Relaxed structures from a DFT study of B on Si's site next to a vacancy of N in Si3N4 (P63/m)

They can include metastable forms, forms that only their symmetry keeps from distorting, and reference structures, such as a clean host or a free molecule. Many lattices were held, and may come from another functional. Learned potentials proposed many of the starting structures, and made any amorphous part.

A supercell with the defect (1 B, 47 N and 35 Si atoms), relaxed in r2SCAN:
83
Lattice="3.8027 -6.5865 -5.8122 3.8027 6.5865 -5.8122 7.6055 0 5.8122" pbc="T T T"
N 6.26 -1.961 -9.455
N 10.05 -0.215 -9.446
N 6.583 2.17 -9.387
Si 5.401 -1.518 -7.998
Si 10.036 -1.161 -7.998
Si 7.409 2.629 -7.903
Si 7.813 -2.672 -6.539
N 6.223 -1.975 -6.537
N 10.011 -0.219 -6.538
Si 5.199 1.141 -6.513
Si 9.798 1.505 -6.535
N 6.693 2.047 -6.402
N 5.173 -4.63 -5.078
Si 3.582 -3.932 -5.052
N 3.777 -2.216 -5.062
N 8.614 -2.17 -5.078
N 11.42 -2.198 -5.107
Si 5.369 -1.546 -5.083
Si 13.011 -1.511 -5.088
Si 10.03 -1.167 -5.085
N 5.165 0.168 -5.086
N 12.811 0.214 -5.077
N 8.881 1.913 -5.088
B 7.419 2.028 -5.086
N 4.935 4.404 -5.093
Si 6.421 5.4 -5.09
N 6.697 2.052 -3.767
Si 5.201 1.141 -3.659
N 11.383 2.202 -3.658
Si 4.059 3.924 -3.653
N 9.954 4.6 -3.663
Si 6.025 -5.082 -3.634
N 7.608 -4.383 -3.625
N 10.404 -4.399 -3.644
Si 7.797 -2.667 -3.623
N 6.199 -1.987 -3.623
N 2.401 -0.206 -3.63
N 9.998 -0.217 -3.632
Si 12.776 1.163 -3.619
Si 9.801 1.507 -3.642
N 3.833 2.204 -3.64
Si 7.426 2.64 -2.271
N 7.603 4.37 -2.256
N 5.186 -4.643 -2.181
Si 11.205 -3.916 -2.176
N 8.585 -2.154 -2.16
N 11.408 -2.196 -2.183
Si 5.36 -1.527 -2.168
Si 2.404 -1.158 -2.179
Si 10.017 -1.16 -2.172
N 5.212 0.204 -2.192
N 12.809 0.208 -2.171
N 9.008 1.964 -2.182
N 4.831 4.409 -2.178
Si 9.193 5.07 -2.184
N 3.769 -2.224 -2.094
N 6.608 2.182 -0.786
Si 8.973 -5.421 -0.719
N 7.577 -4.383 -0.704
N 10.384 -4.41 -0.715
Si 7.758 -2.657 -0.709
N 6.139 -1.997 -0.697
N 2.432 -0.212 -0.73
N 10.006 -0.206 -0.723
Si 5.198 1.171 -0.746
Si 2.218 1.51 -0.719
Si 9.845 1.523 -0.729
N 3.806 2.201 -0.729
N 11.441 2.206 -0.729
Si 11.653 3.927 -0.717
N 10.05 4.624 -0.725
N 8.586 -2.15 0.726
Si 5.221 -1.501 0.727
Si 10.011 -1.157 0.73
N 5.245 0.248 0.718
N 9.002 1.974 0.722
Si 7.41 2.669 0.694
Si 7.762 -2.66 2.163
Si 5.195 1.173 2.178
Si 9.838 1.525 2.182
N 8.594 -2.161 3.611
N 5.211 0.213 3.636
N 8.989 1.964 3.636

A supercell with the defect (1 B, 47 N and 35 Si atoms), relaxed in HSE06:
83
Lattice="3.8027 -6.5865 -5.8122 3.8027 6.5865 -5.8122 7.6055 0 5.8122" pbc="T T T"
N 6.259 -1.963 -9.456
N 10.05 -0.212 -9.448
N 6.583 2.168 -9.386
Si 5.4 -1.52 -7.999
Si 10.037 -1.16 -8.001
Si 7.408 2.628 -7.901
Si 7.814 -2.672 -6.539
N 6.223 -1.976 -6.538
N 10.011 -0.219 -6.54
Si 5.199 1.139 -6.511
Si 9.798 1.506 -6.534
N 6.694 2.044 -6.399
N 5.174 -4.627 -5.077
Si 3.581 -3.932 -5.052
N 3.777 -2.216 -5.062
N 8.614 -2.17 -5.078
N 11.419 -2.199 -5.11
Si 5.369 -1.548 -5.083
Si 13.01 -1.513 -5.089
Si 10.031 -1.167 -5.086
N 5.166 0.166 -5.084
N 12.811 0.213 -5.076
N 8.88 1.913 -5.087
B 7.419 2.025 -5.085
N 4.936 4.407 -5.093
Si 6.421 5.403 -5.091
N 6.699 2.048 -3.769
Si 5.201 1.14 -3.658
N 11.382 2.202 -3.658
Si 4.06 3.925 -3.654
N 9.955 4.603 -3.665
Si 6.025 -5.079 -3.633
N 7.608 -4.381 -3.623
N 10.403 -4.4 -3.645
Si 7.798 -2.666 -3.623
N 6.199 -1.987 -3.622
N 2.402 -0.205 -3.631
N 9.999 -0.217 -3.634
Si 12.774 1.163 -3.618
Si 9.8 1.508 -3.642
N 3.835 2.205 -3.64
Si 7.425 2.639 -2.273
N 7.602 4.37 -2.263
N 5.186 -4.641 -2.18
Si 11.204 -3.915 -2.177
N 8.586 -2.155 -2.159
N 11.408 -2.197 -2.184
Si 5.36 -1.527 -2.167
Si 2.406 -1.157 -2.18
Si 10.018 -1.159 -2.173
N 5.211 0.204 -2.19
N 12.809 0.208 -2.169
N 9.008 1.964 -2.181
N 4.832 4.411 -2.178
Si 9.192 5.068 -2.186
N 3.769 -2.224 -2.089
N 6.607 2.182 -0.787
Si 8.971 -5.422 -0.718
N 7.576 -4.383 -0.702
N 10.384 -4.412 -0.716
Si 7.759 -2.657 -0.708
N 6.14 -1.994 -0.696
N 2.432 -0.209 -0.731
N 10.007 -0.205 -0.724
Si 5.196 1.172 -0.745
Si 2.218 1.513 -0.719
Si 9.846 1.524 -0.728
N 3.805 2.203 -0.729
N 11.443 2.207 -0.727
Si 11.654 3.928 -0.716
N 10.049 4.623 -0.727
N 8.588 -2.151 0.727
Si 5.221 -1.498 0.727
Si 10.013 -1.156 0.729
N 5.241 0.25 0.718
N 9.002 1.974 0.722
Si 7.409 2.668 0.694
Si 7.763 -2.66 2.163
Si 5.193 1.173 2.179
Si 9.839 1.527 2.182
N 8.595 -2.161 3.612
N 5.209 0.213 3.637
N 8.989 1.966 3.636

A supercell with the defect (1 B, 47 N and 35 Si atoms), relaxed in PBEsol:
83
Lattice="3.8027 -6.5865 -5.8122 3.8027 6.5865 -5.8122 7.6055 0 5.8122" pbc="T T T"
N 6.269 -1.971 -9.455
N 10.061 -0.207 -9.451
N 6.569 2.17 -9.385
Si 5.407 -1.532 -7.999
Si 10.045 -1.146 -7.998
Si 7.393 2.63 -7.902
Si 7.828 -2.677 -6.539
N 6.232 -1.987 -6.538
N 10.013 -0.202 -6.537
Si 5.193 1.132 -6.513
Si 9.792 1.526 -6.534
N 6.683 2.051 -6.397
N 5.163 -4.622 -5.079
Si 3.566 -3.931 -5.051
N 3.778 -2.216 -5.061
N 8.627 -2.168 -5.078
N 11.418 -2.198 -5.11
Si 5.376 -1.561 -5.084
Si 13.015 -1.526 -5.087
Si 10.039 -1.153 -5.085
N 5.162 0.156 -5.086
N 12.807 0.202 -5.077
N 8.87 1.942 -5.088
B 7.406 2.042 -5.086
N 4.954 4.406 -5.094
Si 6.445 5.395 -5.09
N 6.687 2.056 -3.772
Si 5.195 1.133 -3.66
N 11.384 2.205 -3.66
Si 4.076 3.924 -3.655
N 9.957 4.584 -3.665
Si 6.021 -5.072 -3.637
N 7.609 -4.386 -3.625
N 10.39 -4.405 -3.645
Si 7.813 -2.671 -3.623
N 6.207 -2.001 -3.623
N 2.409 -0.191 -3.629
N 10 -0.199 -3.634
Si 12.765 1.153 -3.619
Si 9.794 1.529 -3.644
N 3.835 2.206 -3.639
Si 7.407 2.641 -2.272
N 7.601 4.37 -2.26
N 5.176 -4.635 -2.185
Si 11.189 -3.914 -2.176
N 11.408 -2.195 -2.186
N 8.597 -2.147 -2.159
Si 5.367 -1.542 -2.169
Si 2.414 -1.145 -2.179
Si 10.026 -1.144 -2.173
N 5.212 0.191 -2.194
N 12.806 0.197 -2.17
N 8.999 1.978 -2.18
N 4.845 4.412 -2.178
Si 9.199 5.053 -2.183
N 3.769 -2.224 -2.086
N 6.594 2.177 -0.786
Si 8.963 -5.433 -0.719
N 7.579 -4.381 -0.704
N 10.371 -4.412 -0.715
Si 7.772 -2.656 -0.709
N 6.143 -2.015 -0.695
N 2.443 -0.204 -0.725
N 10.013 -0.19 -0.724
Si 5.187 1.153 -0.744
Si 2.212 1.519 -0.717
Si 9.841 1.54 -0.728
N 3.806 2.198 -0.728
N 11.443 2.209 -0.73
Si 11.67 3.928 -0.715
N 10.059 4.613 -0.724
N 8.599 -2.142 0.726
Si 5.209 -1.533 0.727
Si 10.023 -1.143 0.729
N 5.237 0.224 0.718
N 8.994 1.986 0.723
Si 7.393 2.669 0.694
Si 7.775 -2.658 2.162
Si 5.184 1.154 2.177
Si 9.834 1.541 2.183
N 8.604 -2.154 3.61
N 5.208 0.198 3.637
N 8.98 1.972 3.638

A supercell with the defect (1 B, 47 N and 35 Si atoms), relaxed in RPBE:
83
Lattice="3.8027 -6.5865 -5.8122 3.8027 6.5865 -5.8122 7.6055 0 5.8122" pbc="T T T"
N 6.272 -1.965 -9.456
N 10.06 -0.211 -9.452
N 6.572 2.168 -9.386
Si 5.407 -1.529 -8
Si 10.043 -1.148 -7.998
N 8.978 1.944 -7.998
Si 7.396 2.627 -7.902
Si 7.826 -2.676 -6.539
N 6.232 -1.983 -6.538
N 10.01 -0.203 -6.537
Si 5.195 1.134 -6.513
Si 9.793 1.523 -6.534
N 6.685 2.052 -6.398
N 5.162 -4.63 -5.079
Si 3.569 -3.933 -5.052
N 3.777 -2.216 -5.061
N 8.623 -2.165 -5.078
N 11.419 -2.198 -5.11
Si 5.375 -1.559 -5.084
Si 13.016 -1.522 -5.088
Si 10.037 -1.154 -5.085
N 5.164 0.157 -5.086
N 12.811 0.205 -5.077
N 8.872 1.943 -5.089
B 7.408 2.041 -5.086
N 4.958 4.404 -5.094
Si 6.451 5.39 -5.09
N 6.688 2.058 -3.771
Si 5.197 1.134 -3.659
N 11.384 2.206 -3.66
Si 4.076 3.926 -3.656
N 9.952 4.585 -3.666
Si 6.021 -5.077 -3.637
N 7.609 -4.386 -3.625
N 10.393 -4.407 -3.646
Si 7.81 -2.67 -3.623
N 6.206 -1.998 -3.623
N 2.407 -0.193 -3.629
N 9.997 -0.201 -3.634
Si 12.768 1.155 -3.62
Si 9.794 1.527 -3.643
N 3.835 2.207 -3.638
Si 7.41 2.64 -2.271
N 7.601 4.37 -2.261
Si 11.192 -3.916 -2.176
N 11.408 -2.196 -2.187
N 8.59 -2.142 -2.159
Si 5.365 -1.541 -2.168
Si 2.412 -1.146 -2.179
Si 10.023 -1.146 -2.173
N 5.218 0.192 -2.194
N 12.811 0.2 -2.17
N 8.999 1.973 -2.18
N 4.841 4.415 -2.177
Si 9.199 5.055 -2.183
N 3.768 -2.225 -2.084
N 6.597 2.175 -0.785
Si 8.966 -5.431 -0.72
N 7.579 -4.38 -0.704
N 10.374 -4.414 -0.716
Si 7.766 -2.653 -0.708
N 6.137 -2.015 -0.693
N 2.442 -0.208 -0.724
N 10.01 -0.192 -0.724
Si 5.19 1.153 -0.743
Si 2.213 1.514 -0.717
Si 9.841 1.538 -0.728
N 3.806 2.197 -0.728
N 11.444 2.21 -0.731
Si 11.669 3.931 -0.715
N 10.061 4.619 -0.723
N 8.592 -2.136 0.726
Si 5.201 -1.532 0.727
Si 10.02 -1.144 0.729
N 5.244 0.224 0.718
N 8.994 1.981 0.723
Si 7.396 2.668 0.694
Si 7.77 -2.655 2.161
Si 5.188 1.154 2.177
Si 9.834 1.538 2.183
N 8.598 -2.148 3.609
N 5.214 0.2 3.637
N 8.979 1.965 3.639
